Relaxed surfaces of DyCo3B2 (P6/mmm)

Miller indices refer to the conventional cell with roughly a = 5.0 Å, c = 3.0 Å. A slab's termination, or an adsorbate's site, needn't be the most stable one. Unless it was free, the lattice is the bulk crystal's, which may come from another functional.

A (10-10) slab with N added as an adsorbate (B8Co12Dy4N), relaxed in RPBE with the first 12 atoms held:
25
Lattice="3.0399 5.0309 0 -3.0399 5.0309 0 0 0 22.6015" pbc="T T F"
B 0 2.515 6.774
B 0 7.546 6.774
Co -1.52 3.767 7.114
Co 1.52 3.767 7.114
Co -1.52 6.294 7.114
Co 1.52 6.294 7.114
B 0 0 7.827
B 0 5.031 7.827
Dy 0 2.515 9.325
Co -1.52 5.031 9.325
Co 1.52 5.031 9.325
Dy 0 7.546 9.325
B 0 5.057 10.782
B 0 10.036 10.782
Co -1.48 3.783 11.5
Co 1.48 3.783 11.5
Co -1.56 6.279 11.5
Co 1.56 6.279 11.5
B 0 7.546 12.142
B 0 2.515 12.425
Dy 0 0.052 13.579
Dy 0 4.979 13.579
Co -1.285 7.546 13.641
Co 1.285 7.546 13.641
N 0 2.515 14.067

A (10-10) slab with N added as an adsorbate (B8Co12Dy4N), relaxed in RPBE with the first 12 atoms held:
25
Lattice="3.0399 5.0309 0 -3.0399 5.0309 0 0 0 22.6015" pbc="T T F"
B 0 2.515 6.774
B 0 7.546 6.774
Co -1.52 3.767 7.114
Co 1.52 3.767 7.114
Co -1.52 6.294 7.114
Co 1.52 6.294 7.114
B 0 0 7.827
B 0 5.031 7.827
Dy 0 2.515 9.325
Co -1.52 5.031 9.325
Co 1.52 5.031 9.325
Dy 0 7.546 9.325
B 0 5.069 10.763
B 0 10.023 10.763
Co -1.476 3.783 11.518
Co 1.476 3.783 11.518
Co -1.565 6.278 11.518
Co 1.565 6.278 11.518
B 0 7.546 12.067
B 0 2.515 12.323
Dy 0 0.093 13.58
Dy 0 4.938 13.58
Co -1.334 7.546 13.647
Co 1.334 7.546 13.647
N 0 7.547 14.744
